Relaxed structures from a DFT study of these cases:
- an O vacancy with added S near the interface of amorphous HfO2 on amorphous In2O3
- an O vacancy near the interface of amorphous HfO2 on amorphous In2O3

They can include metastable forms and reference structures, such as a clean host or a free molecule. Learned potentials proposed many of the starting structures, and made any amorphous part.

A periodic cell (Hf40In52O157S, charge +3, net moment 1 μB), relaxed in r2SCAN:
250
Lattice="11 0 0 0 11 0 0 0 26.2338" pbc="T T T"
Hf 5.472 5.512 0.246
Hf 7.692 8.117 0.234
O 9.497 7.159 0.308
O 5.798 9.482 0.252
O 10.895 4.546 0.406
O 1.018 0.828 0.534
O 3.771 6.467 0.469
In 9.792 0.199 0.673
In 1.704 5.675 0.706
O 7.691 0.842 0.75
O 2.658 3.68 0.951
O 2.755 9.725 1.089
In 0.705 2.864 1.33
In 5.676 0.359 1.389
In 4.233 8.297 1.362
O 3.743 1.306 1.571
O 6.376 7.212 1.565
O 8.644 9.364 1.648
O 9.853 1.987 1.89
In 10.714 8.368 1.892
In 7.888 2.898 2.009
O 5.527 4.65 2.026
O 1.53 7.343 2.079
In 2.09 0.186 2.436
O 6.069 2.056 2.612
In 4.17 3.112 2.647
O 0.966 4.833 2.83
O 0.164 10.231 3.039
O 8.146 4.748 3.115
O 1.307 2.001 3.25
In 7.476 9.315 3.324
O 5.584 10.236 3.255
In 6.261 6.09 3.4
O 4.28 7.507 3.38
In 10.094 5.411 3.535
O 10.026 7.51 3.721
In 2.352 6.511 3.773
In 10.248 1.521 3.94
O 8.216 2.059 4.069
O 3.479 4.574 4.105
O 7.118 7.67 4.428
O 2.666 10.615 4.469
In 6.311 1.029 4.569
O 4.32 2.07 4.616
In 1.572 3.655 4.567
O 10.404 3.542 4.816
In 4.238 9.115 4.818
In 0.766 9.641 5.003
O 7.872 10.515 4.958
In 8.096 3.814 5.239
O 2.242 8.122 5.247
O 6.284 5.151 5.345
O 1.3 5.65 5.505
In 8.889 7.625 5.574
O 10.709 0.534 5.696
O 9.161 5.599 5.662
In 4.725 3.782 5.79
In 3.191 0.949 6.074
O 6.648 2.551 6.176
O 5.086 10.783 6.184
O 1.835 2.631 6.373
O 10.341 8.933 6.468
O 4.605 7.993 6.636
In 8.991 10.638 6.666
In 10.771 4.893 6.795
In 2.619 6.791 6.916
In 5.981 6.412 7.114
O 4.13 5.264 7.208
O 7.538 7.999 7.161
In 0.356 1.683 7.519
O 4.183 2.386 7.491
O 1.891 10.947 7.551
O 9.845 3.199 7.674
In 5.746 9.451 7.821
In 6.052 1.53 7.875
O 1.491 5.057 8.088
O 7.429 10.9 8.111
O 10.176 0.172 8.399
In 2.995 3.752 8.537
O 9.821 6.077 8.451
O 1.654 7.766 8.484
In 0.434 9.42 8.482
O 7.192 5.306 8.598
O 4.768 0.047 9.13
In 8.191 7.326 9.06
O 5.923 7.856 9.177
O 1.633 2.208 9.414
In 9.002 4.108 9.37
In 2.743 0.388 9.464
In 0.622 6.235 9.532
O 9.67 8.852 9.642
O 6.467 2.493 9.675
In 8.758 10.904 9.99
O 4.023 4.554 10.129
In 6.055 4.534 10.186
O 1.434 10.071 10.376
O 10.708 4.608 10.542
O 9.396 1.934 10.612
In 5.751 0.933 10.868
O 6.859 10.134 10.925
In 0.36 2.71 11.091
O 7.995 7.381 11.196
In 5.855 8.151 11.224
O 7.924 4.387 11.264
O 0.679 7.149 11.388
O 3.649 1.048 11.596
O 5.805 6.025 11.727
In 9.824 8.259 11.741
In 1.998 8.772 11.871
O 2.002 4.432 11.958
In 3.774 5.583 12.019
O 3.756 7.78 12.062
O 9.251 10.29 12.062
In 8.406 2.692 12.405
O 6.824 1.335 12.562
In 0.246 5.43 12.72
O 0.997 1.577 12.793
In 7.721 5.924 12.775
S 3.824 10.954 12.832
O 10.305 3.623 13.01
In 2.825 2.785 13.063
O 4.651 3.7 13.068
In 7.395 10.377 13.144
O 9.612 6.791 13.341
O 6.108 8.732 13.261
O 0.396 8.989 13.293
In 10.675 10.942 13.403
O 9.321 1.506 14.015
O 3.662 1 14.073
O 7.375 3.72 14.16
O 4.071 5.997 14.219
O 1.656 3.8 14.531
O 0.935 6.362 14.524
O 6.635 6.264 14.57
Hf 0.116 2.591 14.72
Hf 4.952 7.894 14.688
Hf 5.477 4.354 14.77
O 9.02 9.239 14.83
Hf 10.611 7.861 15.049
O 7.092 0.287 15.083
O 0.564 0.498 15.233
O 4.202 9.797 15.2
Hf 8.019 2.243 15.541
Hf 2.499 5.542 15.54
In 2.316 10.545 15.649
O 9.678 3.612 15.683
O 1.305 8.666 15.842
Hf 5.178 0.569 15.957
O 3.72 3.911 15.962
O 5.957 2.534 16.051
O 6.254 8.381 16.055
O 9.338 6.453 16.228
O 3.448 7.256 16.358
Hf 7.311 6.803 16.536
Hf 8.254 10.1 16.539
O 9.181 0.915 16.619
O 0.794 2.393 16.747
O 5.822 5.32 16.698
O 3.454 1.108 16.833
O 10.229 9.673 17.194
Hf 9.411 4.663 17.338
O 1.716 5.026 17.313
O 6.212 10.705 17.386
Hf 0.067 0.622 17.529
Hf 2.587 3.05 17.506
O 8.001 3.184 17.467
Hf 2.25 8.168 17.663
O 8.028 8.352 17.773
O 1.786 10.257 17.806
Hf 6.211 3.899 17.984
O 0.485 7.32 18.13
O 7.71 5.571 18.27
O 4.449 3.013 18.516
O 10.611 4.325 18.814
O 8.371 10.433 18.847
Hf 9.919 8.556 18.902
O 1.605 1.509 18.963
O 10.13 1.462 19.109
Hf 6.515 9.682 19.11
O 2.975 6.483 19.257
O 3.285 9 19.289
Hf 1.13 5.696 19.392
O 5.861 7.816 19.398
Hf 2.921 0.031 19.54
O 2.189 3.832 19.541
O 4.998 10.852 19.811
O 6.03 4.436 19.985
O 9.034 7.122 19.961
Hf 0.301 2.808 20.154
Hf 7.132 6.343 20.233
O 10.505 9.855 20.282
Hf 8.913 0.559 20.477
Hf 4.104 3.493 20.483
Hf 4.009 7.522 20.547
O 7.215 1.751 20.629
O 0.481 7.346 20.637
O 3.607 1.591 20.904
O 7.122 10.161 21.067
O 0.307 4.805 21.163
O 1.936 10.609 21.235
O 8.412 5.045 21.274
O 9.617 2.411 21.363
O 5.469 6.55 21.517
Hf 5.646 0.709 21.594
Hf 0.833 8.97 21.788
Hf 7.472 3.412 21.879
O 3.232 4.677 21.85
Hf 9.871 6.448 21.867
O 1.117 2.368 21.985
O 7.782 7.52 22.005
O 5.39 2.786 22.122
O 2.774 7.925 22.058
O 9.294 0.047 22.402
O 9.992 8.442 22.65
O 4.252 10.797 22.708
Hf 2.51 0.995 22.843
Hf 8.018 9.484 22.895
Hf 1.336 4.371 22.997
O 6.473 4.718 23.19
O 0.62 6.371 23.183
Hf 10.244 1.69 23.314
Hf 6.522 6.735 23.421
O 6.764 0.273 23.497
O 8.249 2.732 23.543
Hf 4.439 4.365 23.558
O 6.145 8.767 23.649
O 0.826 0.491 23.82
O 3.003 2.78 23.758
O 9.167 6.206 23.896
O 1.15 8.932 23.85
O 10.794 3.566 23.995
O 4.603 6.38 24.029
Hf 2.618 7.234 24.081
O 2.541 5.162 24.406
Hf 5.02 10.24 24.561
Hf 10.443 7.802 24.72
O 3.151 0.416 24.845
O 8.552 8.948 24.795
O 3.495 8.877 24.945
O 9.357 1.045 25.035
Hf 7.425 1.71 25.125
In 9.371 4.631 25.263
O 6.922 6.496 25.429
O 4.96 3.856 25.459
Hf 1.747 10.109 25.534
O 5.472 1.102 25.56
O 1.213 7.216 25.607
In 3.545 2.247 25.852
O 7.822 3.527 26.163
O 10.867 9.467 26.218

A periodic cell (Hf40In52O157S, charge +4), relaxed in HSE06:
250
Lattice="11 0 0 0 11 0 0 0 26.2338" pbc="T T T"
O 10.863 9.468 0.018
Hf 5.468 5.521 0.263
Hf 7.692 8.11 0.256
O 5.756 9.485 0.299
O 10.897 4.51 0.415
O 9.489 7.18 0.355
O 3.76 6.454 0.49
O 0.998 0.829 0.564
In 9.779 0.194 0.682
In 1.692 5.648 0.698
O 7.684 0.836 0.767
O 2.647 3.663 0.967
O 2.73 9.729 1.11
In 0.698 2.845 1.346
In 4.189 8.294 1.34
In 5.665 0.364 1.407
O 3.74 1.312 1.597
O 6.369 7.186 1.562
O 8.625 9.37 1.686
O 9.847 1.96 1.929
In 10.714 8.356 1.907
In 7.893 2.881 2.014
O 5.518 4.657 2.05
O 1.511 7.299 2.079
In 2.076 0.186 2.445
O 6.074 2.058 2.624
In 4.176 3.119 2.65
O 0.946 4.809 2.843
O 8.152 4.737 3.124
O 0.199 10.178 3.064
O 1.288 1.989 3.271
In 7.466 9.353 3.349
O 5.589 10.274 3.304
In 6.274 6.106 3.389
O 4.261 7.548 3.371
In 10.094 5.395 3.532
O 10.044 7.471 3.733
In 2.348 6.514 3.767
In 10.239 1.56 3.976
O 8.211 2.085 4.096
O 3.461 4.583 4.105
O 7.158 7.674 4.399
O 2.668 10.624 4.497
In 6.303 1.06 4.576
O 4.318 2.107 4.626
In 1.572 3.657 4.56
O 10.408 3.557 4.844
In 4.223 9.134 4.809
In 0.773 9.646 5.014
O 7.854 10.544 4.979
In 8.06 3.848 5.219
O 2.241 8.12 5.246
O 6.264 5.185 5.338
O 1.302 5.65 5.508
In 8.903 7.604 5.56
O 10.688 0.534 5.699
O 9.153 5.585 5.691
In 4.711 3.82 5.788
In 3.186 0.979 6.069
O 6.629 2.59 6.175
O 5.086 10.847 6.214
O 1.804 2.616 6.356
O 10.328 8.941 6.447
O 4.63 8.047 6.619
In 8.985 10.633 6.666
In 10.778 4.868 6.783
In 2.601 6.791 6.898
In 5.977 6.447 7.106
O 7.56 7.983 7.145
O 4.13 5.316 7.193
In 0.355 1.668 7.522
O 4.164 2.434 7.477
O 1.884 10.961 7.547
O 9.884 3.202 7.717
In 6.021 1.533 7.838
In 5.751 9.48 7.814
O 1.497 5.05 8.079
O 7.421 10.915 8.093
O 10.165 0.159 8.392
O 1.598 7.751 8.43
O 9.816 6.067 8.465
In 0.422 9.421 8.483
In 2.988 3.758 8.557
O 7.18 5.33 8.59
In 8.188 7.334 9.049
O 4.754 0.065 9.1
O 5.946 7.894 9.157
O 1.638 2.195 9.417
In 9.027 4.151 9.364
In 2.739 0.384 9.451
In 0.621 6.218 9.515
O 6.435 2.486 9.633
O 9.659 8.862 9.643
In 8.757 10.889 10.002
O 4.046 4.544 10.112
In 6.07 4.521 10.162
O 1.469 10.035 10.329
O 10.745 4.568 10.52
O 9.403 1.877 10.636
In 5.75 0.937 10.829
O 6.85 10.144 10.891
In 0.348 2.669 11.098
O 7.942 4.366 11.226
O 7.995 7.367 11.176
In 5.846 8.122 11.206
O 0.647 7.141 11.349
O 3.658 1.018 11.549
O 5.824 5.999 11.704
In 9.809 8.247 11.738
In 1.989 8.742 11.835
O 3.73 7.734 11.878
O 2.026 4.429 11.958
In 3.795 5.563 12.008
O 9.214 10.253 12.096
In 8.416 2.683 12.397
O 6.819 1.343 12.514
In 0.265 5.409 12.689
O 0.99 1.557 12.787
In 7.726 5.906 12.756
S 3.822 10.943 12.777
O 10.319 3.615 12.988
In 2.817 2.778 13.073
O 4.631 3.702 13.071
In 7.331 10.394 13.107
O 6.066 8.736 13.228
O 0.413 8.982 13.248
O 9.62 6.765 13.307
In 10.624 10.897 13.466
O 3.646 0.961 14.006
O 9.324 1.506 14.003
O 7.381 3.717 14.122
O 4.095 6.026 14.199
O 1.671 3.785 14.537
O 0.978 6.352 14.459
O 6.666 6.272 14.553
Hf 0.124 2.579 14.71
Hf 4.979 7.901 14.729
Hf 5.495 4.365 14.755
O 9.114 9.235 14.877
Hf 10.637 7.813 15.016
O 7.107 0.267 15.063
O 0.581 0.494 15.23
O 4.209 9.799 15.207
Hf 8.029 2.239 15.529
Hf 2.522 5.547 15.523
O 9.675 3.6 15.665
In 2.323 10.539 15.653
O 1.289 8.657 15.842
Hf 5.193 0.563 15.95
O 5.971 2.532 16.02
O 3.748 3.944 15.957
O 6.307 8.386 16.05
O 9.37 6.424 16.211
O 3.46 7.273 16.343
Hf 7.359 6.802 16.533
O 9.194 0.926 16.609
Hf 8.291 10.101 16.562
O 0.799 2.406 16.735
O 5.863 5.326 16.672
O 3.456 1.136 16.763
Hf 9.422 4.637 17.331
O 1.734 5.04 17.294
O 10.247 9.729 17.285
O 6.221 10.708 17.381
Hf 0.083 0.637 17.539
Hf 2.596 3.058 17.485
O 7.997 3.182 17.453
Hf 2.259 8.172 17.665
O 8.078 8.345 17.769
O 1.823 10.264 17.795
Hf 6.215 3.908 17.971
O 0.493 7.325 18.134
O 7.73 5.568 18.262
O 4.456 3.016 18.506
O 10.627 4.319 18.805
Hf 9.942 8.547 18.941
O 8.349 10.446 18.865
O 1.625 1.513 18.951
O 10.147 1.455 19.125
Hf 6.507 9.696 19.12
O 2.963 6.51 19.251
O 3.296 9.01 19.286
Hf 1.131 5.697 19.383
O 5.868 7.826 19.409
O 2.198 3.839 19.526
Hf 2.921 0.032 19.564
O 5 10.859 19.827
O 6.024 4.448 19.967
O 9.008 7.137 19.991
Hf 0.31 2.809 20.159
Hf 7.127 6.346 20.245
O 10.492 9.86 20.324
Hf 8.921 0.552 20.495
Hf 4.107 3.491 20.476
Hf 4.003 7.537 20.547
O 0.445 7.364 20.623
O 7.225 1.752 20.669
O 3.612 1.589 20.913
O 7.117 10.162 21.088
O 0.31 4.803 21.151
O 8.404 5.047 21.289
O 1.934 10.605 21.25
O 9.637 2.393 21.377
O 5.458 6.56 21.515
Hf 5.654 0.711 21.611
Hf 0.821 8.966 21.809
Hf 7.464 3.42 21.905
O 3.233 4.661 21.852
Hf 9.865 6.451 21.883
O 1.132 2.372 21.987
O 7.774 7.506 22.048
O 5.39 2.796 22.12
O 2.761 7.937 22.053
O 9.282 0.043 22.427
O 9.982 8.431 22.676
O 4.253 10.817 22.734
Hf 2.514 1.003 22.852
Hf 8.01 9.481 22.916
Hf 1.339 4.371 22.983
O 0.657 6.384 23.141
O 6.457 4.73 23.2
Hf 10.244 1.681 23.324
Hf 6.468 6.751 23.428
O 6.756 0.277 23.525
O 8.251 2.737 23.564
Hf 4.425 4.361 23.567
O 6.133 8.782 23.671
O 0.832 0.49 23.829
O 3.014 2.775 23.774
O 9.234 6.183 23.941
O 1.129 8.928 23.876
O 10.806 3.556 23.99
O 4.567 6.385 24.027
Hf 2.586 7.229 24.078
O 2.531 5.154 24.401
Hf 5.001 10.246 24.583
Hf 10.429 7.8 24.744
O 8.543 8.94 24.819
O 3.145 0.427 24.873
O 3.465 8.883 24.96
O 9.358 1.047 25.054
Hf 7.426 1.698 25.138
In 9.392 4.58 25.257
O 6.9 6.513 25.427
O 4.956 3.864 25.474
Hf 1.732 10.124 25.541
O 5.469 1.101 25.588
O 1.187 7.176 25.607
In 3.555 2.252 25.866
O 7.845 3.511 26.185

A periodic cell (Hf40In52O157S, charge +3, net moment 1 μB), relaxed in HSE06:
250
Lattice="11 0 0 0 11 0 0 0 26.2338" pbc="T T T"
O 10.873 9.491 0.003
Hf 7.738 8.1 0.243
Hf 5.617 5.467 0.327
O 9.542 7.173 0.313
O 5.782 9.441 0.317
O 10.979 4.538 0.378
In 1.807 5.635 0.527
O 3.903 6.399 0.501
O 1.02 0.851 0.573
In 9.814 0.218 0.672
O 7.714 0.867 0.764
O 2.699 3.651 0.99
O 2.719 9.71 1.098
In 4.171 8.277 1.288
In 5.71 0.333 1.415
In 0.73 2.89 1.389
O 3.779 1.282 1.608
O 6.56 7.07 1.583
O 8.646 9.371 1.669
O 9.875 1.98 1.94
In 10.772 8.315 1.862
In 7.906 2.855 2.036
O 1.551 7.202 2.018
O 5.597 4.589 2.11
In 2.094 0.178 2.436
O 6.105 2.005 2.659
In 4.213 3.078 2.681
O 0.939 4.733 2.871
O 0.239 10.133 3.031
O 8.204 4.679 3.166
O 1.32 1.963 3.29
O 4.284 7.539 3.307
In 7.5 9.302 3.339
O 5.633 10.243 3.314
In 6.399 6.024 3.424
In 10.126 5.382 3.57
In 2.394 6.457 3.719
O 10.056 7.469 3.704
In 10.272 1.546 3.979
O 8.237 2.031 4.133
O 3.497 4.549 4.118
O 7.17 7.646 4.419
O 2.698 10.604 4.507
In 6.336 1.013 4.621
In 1.599 3.635 4.582
O 4.362 2.071 4.665
In 4.24 9.092 4.762
O 10.428 3.508 4.9
In 0.796 9.609 4.979
O 7.875 10.47 5.006
O 2.255 8.077 5.191
In 8.132 3.767 5.31
O 6.324 5.117 5.391
O 1.313 5.633 5.496
In 8.925 7.598 5.565
O 10.734 0.503 5.684
O 9.187 5.579 5.66
In 4.756 3.77 5.827
In 3.227 0.933 6.114
O 5.13 10.806 6.215
O 6.684 2.504 6.261
O 1.876 2.616 6.364
O 10.362 8.925 6.437
O 4.621 8.004 6.575
In 9.018 10.609 6.665
In 10.785 4.883 6.797
In 2.611 6.775 6.877
In 5.978 6.418 7.133
O 7.566 7.963 7.134
O 4.131 5.285 7.19
In 0.385 1.715 7.494
O 4.202 2.403 7.521
O 1.951 10.988 7.612
O 9.836 3.211 7.675
In 5.718 9.46 7.782
In 6.039 1.502 7.97
O 1.49 5.055 8.087
O 7.494 10.884 8.216
O 10.234 0.186 8.323
O 9.796 6.074 8.432
O 1.599 7.741 8.411
In 2.978 3.738 8.549
In 0.475 9.441 8.464
O 7.167 5.275 8.644
In 8.183 7.338 9.045
O 5.925 7.843 9.067
O 4.79 10.972 9.126
O 1.532 2.262 9.336
In 9.002 4.123 9.381
In 0.591 6.235 9.505
In 2.737 0.481 9.568
O 9.64 8.889 9.59
O 6.425 2.379 9.781
In 8.899 0.094 9.904
O 4.026 4.511 10.107
In 6.036 4.428 10.206
O 1.398 10.075 10.322
O 10.658 4.654 10.547
O 9.441 2.052 10.574
In 5.504 0.839 11.014
In 0.44 2.808 11.108
In 5.55 7.97 11.077
O 7.855 7.423 11.157
O 3.531 1.366 11.324
O 7.882 4.412 11.291
O 0.488 7.136 11.349
O 3.479 7.469 11.403
O 6.233 9.852 11.582
O 5.714 5.979 11.747
In 9.67 8.3 11.696
In 1.866 8.662 11.724
O 9.104 10.371 11.869
O 1.902 4.317 11.958
In 3.676 5.424 12.023
O 6.885 1.318 12.418
In 8.378 2.728 12.407
In 0.163 5.447 12.72
O 0.911 1.52 12.774
In 7.612 5.968 12.757
In 2.921 2.466 13.048
O 10.253 3.633 13.017
S 3.725 10.087 12.952
O 4.565 3.696 13.131
O 0.24 9.02 13.17
In 7.382 10.475 13.219
O 9.483 6.826 13.305
In 10.494 10.951 13.333
O 4.585 8.894 13.516
O 9.205 1.498 13.991
O 7.273 3.637 14.241
O 3.893 6.023 14.257
O 1.661 3.724 14.446
O 6.499 6.252 14.547
O 8.823 9.402 14.517
O 3.64 1.025 14.605
Hf 0.098 2.568 14.649
O 0.757 6.318 14.578
Hf 5.392 4.317 14.833
Hf 10.499 7.95 15.005
O 6.889 0.317 15.121
In 2.224 10.502 15.133
O 0.432 0.475 15.174
Hf 4.68 7.762 15.19
Hf 2.34 5.388 15.526
Hf 7.949 2.2 15.604
O 1.333 8.666 15.572
O 9.682 3.517 15.721
O 6.421 8.456 15.832
O 3.655 3.866 16.007
O 3.925 9.626 16.053
Hf 4.995 0.606 16.221
O 5.914 2.559 16.232
O 9.275 6.403 16.186
Hf 8.118 10.009 16.448
Hf 7.327 6.784 16.517
O 3.351 7.05 16.529
O 9.126 0.779 16.587
O 0.89 2.364 16.669
O 5.789 5.39 16.712
O 10.033 9.167 16.775
Hf 9.429 4.634 17.339
O 1.659 4.97 17.363
Hf 2.203 8.438 17.447
Hf 0.057 0.751 17.462
O 8.018 3.181 17.498
O 6.294 10.682 17.466
O 3.664 1.105 17.595
Hf 2.584 3.071 17.678
O 1.547 10.382 17.695
O 7.877 8.309 17.794
Hf 6.251 3.977 18.022
O 0.626 7.412 18.122
O 7.725 5.575 18.26
O 4.435 3.359 18.568
O 10.611 4.386 18.846
Hf 9.905 8.559 18.807
O 8.538 10.325 18.785
O 1.508 1.586 18.992
O 10.071 1.552 19.063
Hf 6.606 9.637 19.131
O 3.123 9.025 19.186
Hf 2.948 0.112 19.402
Hf 1.209 5.759 19.404
O 5.848 7.814 19.355
O 3.123 6.281 19.533
O 2.161 3.837 19.629
O 9.047 7.187 19.935
O 4.988 10.645 19.918
O 6.146 4.444 20.071
Hf 0.261 2.868 20.179
O 10.565 9.855 20.187
Hf 7.155 6.373 20.263
Hf 8.956 0.549 20.445
Hf 4.132 3.597 20.543
Hf 4.029 7.647 20.5
O 7.233 1.749 20.62
O 0.503 7.352 20.638
O 3.706 1.63 20.779
O 7.235 10.192 21.04
O 0.318 4.839 21.196
O 1.955 10.698 21.22
O 8.451 5.081 21.284
O 9.614 2.406 21.379
O 5.473 6.641 21.49
Hf 5.659 0.716 21.558
Hf 0.861 9.037 21.719
Hf 7.469 3.446 21.86
Hf 9.924 6.472 21.862
O 1.126 2.404 22.007
O 3.223 4.662 21.967
O 7.801 7.524 22.028
O 2.787 8.034 22.027
O 5.399 2.798 22.143
O 9.364 0.044 22.372
O 10.024 8.459 22.627
O 4.276 10.888 22.744
Hf 2.502 1.02 22.831
Hf 8.065 9.503 22.9
Hf 1.353 4.384 23.025
O 6.453 4.767 23.166
O 0.704 6.411 23.172
Hf 10.249 1.709 23.316
Hf 6.442 6.793 23.392
O 6.8 0.292 23.505
O 8.236 2.76 23.548
Hf 4.446 4.366 23.627
O 6.159 8.822 23.632
O 3.014 2.788 23.813
O 1.152 8.99 23.815
O 0.847 0.541 23.852
O 9.297 6.208 23.924
O 4.54 6.409 23.948
O 10.796 3.573 24.001
Hf 2.606 7.277 24.002
O 2.517 5.184 24.503
Hf 5.024 10.27 24.558
Hf 10.477 7.827 24.696
O 8.584 8.945 24.791
O 3.161 0.423 24.875
O 3.502 8.891 24.94
O 9.356 1.057 25.037
Hf 7.438 1.725 25.119
In 9.42 4.632 25.276
O 6.905 6.54 25.384
O 5.008 3.849 25.508
Hf 1.744 10.119 25.519
O 5.499 1.082 25.595
O 1.265 7.302 25.594
In 3.565 2.232 25.882
O 7.853 3.565 26.203

A periodic cell (Hf40In52O157S, charge +2), relaxed in HSE06:
250
Lattice="11 0 0 0 11 0 0 0 26.2338" pbc="T T T"
O 10.875 9.497 0.005
Hf 7.738 8.107 0.233
Hf 5.609 5.481 0.325
O 9.54 7.176 0.307
O 5.789 9.449 0.311
O 10.982 4.546 0.377
In 1.808 5.647 0.516
O 3.9 6.417 0.509
O 1.025 0.857 0.576
In 9.821 0.226 0.666
O 7.72 0.872 0.761
O 2.702 3.66 0.991
O 2.723 9.707 1.099
In 4.191 8.291 1.304
In 5.714 0.343 1.409
In 0.734 2.9 1.393
O 3.778 1.286 1.607
O 6.556 7.086 1.591
O 8.645 9.37 1.667
O 9.879 1.986 1.935
In 10.76 8.316 1.862
In 7.91 2.856 2.033
O 1.529 7.194 2.023
O 5.594 4.598 2.106
In 2.095 0.177 2.434
O 6.105 2.015 2.655
In 4.212 3.082 2.68
O 0.936 4.725 2.877
O 0.232 10.135 3.029
O 8.21 4.675 3.162
O 1.323 1.963 3.29
O 4.268 7.553 3.316
In 7.487 9.283 3.328
O 5.632 10.242 3.291
In 6.425 6.004 3.426
In 10.129 5.381 3.58
In 2.39 6.46 3.722
O 10.033 7.468 3.703
In 10.273 1.54 3.971
O 8.236 2.023 4.127
O 3.496 4.545 4.121
O 7.153 7.638 4.425
O 2.686 10.602 4.497
In 6.331 1 4.612
In 1.596 3.632 4.59
O 4.362 2.059 4.66
In 4.231 9.09 4.784
O 10.424 3.499 4.897
In 0.788 9.611 4.981
O 7.863 10.459 4.993
O 2.243 8.076 5.198
In 8.146 3.743 5.333
O 6.336 5.092 5.397
O 1.308 5.63 5.496
In 8.909 7.59 5.573
O 10.722 0.498 5.677
O 9.189 5.572 5.657
In 4.761 3.753 5.826
In 3.221 0.92 6.113
O 5.102 10.748 6.184
O 6.69 2.468 6.264
O 1.873 2.611 6.368
O 10.342 8.925 6.428
O 4.603 7.971 6.593
In 8.995 10.611 6.657
In 10.783 4.89 6.811
In 2.614 6.764 6.884
O 7.554 7.935 7.141
O 4.129 5.259 7.189
In 5.973 6.394 7.156
In 0.376 1.704 7.494
O 4.206 2.38 7.503
O 1.933 10.98 7.592
O 9.82 3.207 7.654
In 5.699 9.439 7.799
In 6.036 1.489 7.987
O 1.496 5.042 8.088
O 7.471 10.862 8.206
O 10.203 0.186 8.309
O 9.796 6.067 8.441
O 1.565 7.726 8.389
In 0.436 9.424 8.446
In 2.971 3.704 8.542
O 7.165 5.248 8.646
In 8.168 7.324 9.066
O 5.924 7.826 9.084
O 4.766 10.96 9.113
O 1.519 2.242 9.331
In 9.014 4.1 9.39
In 0.6 6.217 9.517
In 2.708 0.452 9.576
O 9.61 8.889 9.586
O 6.434 2.339 9.797
In 8.887 0.081 9.911
O 4.041 4.411 10.107
In 6.048 4.394 10.218
O 1.347 10.051 10.274
O 10.673 4.628 10.537
O 9.444 2.042 10.569
In 5.474 0.806 11.03
In 0.453 2.79 11.133
In 5.488 7.937 11.101
O 3.432 7.316 11.213
O 7.858 7.406 11.171
O 3.506 1.345 11.33
O 7.895 4.394 11.288
O 0.469 7.124 11.353
O 6.221 9.827 11.571
O 5.721 5.941 11.75
In 9.664 8.3 11.706
In 1.898 8.621 11.651
O 9.084 10.374 11.875
O 1.891 4.285 11.964
In 3.674 5.368 12
O 6.87 1.307 12.417
In 8.375 2.709 12.41
In 0.171 5.44 12.742
O 0.91 1.498 12.8
In 7.614 5.952 12.762
S 3.637 9.937 12.824
O 10.255 3.623 13.013
In 2.941 2.425 13.103
O 4.574 3.673 13.126
O 0.203 9.007 13.167
In 7.349 10.462 13.22
O 9.479 6.809 13.318
O 4.532 8.695 13.392
In 10.454 10.928 13.383
O 9.199 1.505 14
O 7.272 3.644 14.237
O 3.905 5.98 14.256
O 1.639 3.758 14.456
O 6.49 6.258 14.547
O 8.817 9.436 14.509
O 0.771 6.355 14.583
Hf 0.108 2.563 14.654
O 3.595 1.191 14.753
Hf 5.378 4.32 14.833
In 2.291 10.507 14.886
Hf 10.509 7.974 14.993
O 6.867 0.335 15.124
Hf 4.698 7.759 15.136
O 0.472 0.472 15.188
Hf 2.346 5.405 15.533
Hf 7.942 2.206 15.609
O 1.315 8.752 15.557
O 9.681 3.519 15.719
O 6.443 8.471 15.796
O 3.656 3.893 16.028
O 3.921 9.649 15.988
Hf 4.942 0.636 16.199
O 5.917 2.585 16.247
O 9.267 6.399 16.191
Hf 8.093 10.018 16.447
Hf 7.325 6.794 16.515
O 3.342 7.082 16.486
O 9.126 0.78 16.579
O 0.888 2.388 16.675
O 5.794 5.4 16.715
O 10.011 9.159 16.769
Hf 9.431 4.638 17.335
Hf 0.068 0.76 17.445
O 1.668 4.986 17.377
Hf 2.208 8.503 17.389
O 8.025 3.185 17.506
O 6.28 10.679 17.466
O 3.673 1.102 17.656
Hf 2.589 3.075 17.677
O 7.865 8.315 17.8
O 1.489 10.377 17.82
Hf 6.253 3.983 18.016
O 0.657 7.441 18.108
O 7.726 5.579 18.264
O 4.437 3.375 18.573
O 10.615 4.404 18.847
Hf 9.917 8.573 18.799
O 8.538 10.331 18.783
O 1.51 1.611 18.997
O 10.075 1.555 19.058
Hf 6.601 9.65 19.123
O 3.163 9.019 19.152
Hf 2.94 0.113 19.398
Hf 1.226 5.777 19.383
O 5.854 7.818 19.358
O 2.161 3.849 19.634
O 3.149 6.253 19.569
O 9.061 7.19 19.926
O 4.984 10.644 19.941
O 6.152 4.451 20.078
Hf 0.263 2.882 20.168
O 10.536 9.86 20.217
Hf 7.16 6.383 20.25
Hf 8.964 0.55 20.44
Hf 4.127 3.615 20.541
Hf 4.034 7.66 20.488
O 7.234 1.758 20.621
O 0.51 7.37 20.627
O 3.704 1.645 20.791
O 7.24 10.205 21.042
O 0.322 4.856 21.197
O 1.95 10.705 21.228
O 8.454 5.093 21.287
O 9.616 2.416 21.374
O 5.48 6.65 21.492
Hf 5.658 0.729 21.552
Hf 0.858 9.047 21.719
Hf 9.93 6.482 21.848
Hf 7.468 3.456 21.852
O 1.124 2.417 22.009
O 3.222 4.669 21.98
O 7.808 7.537 22.021
O 2.793 8.045 22.024
O 5.4 2.813 22.148
O 9.363 0.058 22.38
O 10.026 8.466 22.631
O 4.28 10.903 22.75
Hf 2.505 1.031 22.828
Hf 8.067 9.512 22.893
Hf 1.352 4.398 23.02
O 6.46 4.773 23.174
O 0.706 6.428 23.171
Hf 10.255 1.722 23.308
Hf 6.448 6.799 23.38
O 6.804 0.298 23.514
O 8.238 2.766 23.543
Hf 4.452 4.371 23.626
O 6.164 8.828 23.634
O 3.019 2.794 23.82
O 1.154 9.001 23.814
O 0.851 0.553 23.853
O 9.298 6.217 23.92
O 10.796 3.587 24
O 4.545 6.415 23.954
Hf 2.613 7.287 23.994
O 2.514 5.196 24.507
Hf 5.029 10.28 24.555
Hf 10.48 7.834 24.69
O 8.588 8.956 24.791
O 3.163 0.428 24.88
O 3.507 8.9 24.932
O 9.365 1.073 25.037
Hf 7.445 1.729 25.111
In 9.421 4.642 25.274
O 6.903 6.548 25.385
O 5.005 3.861 25.514
Hf 1.75 10.119 25.517
O 5.502 1.095 25.596
O 1.27 7.319 25.591
In 3.565 2.239 25.881
O 7.859 3.57 26.2
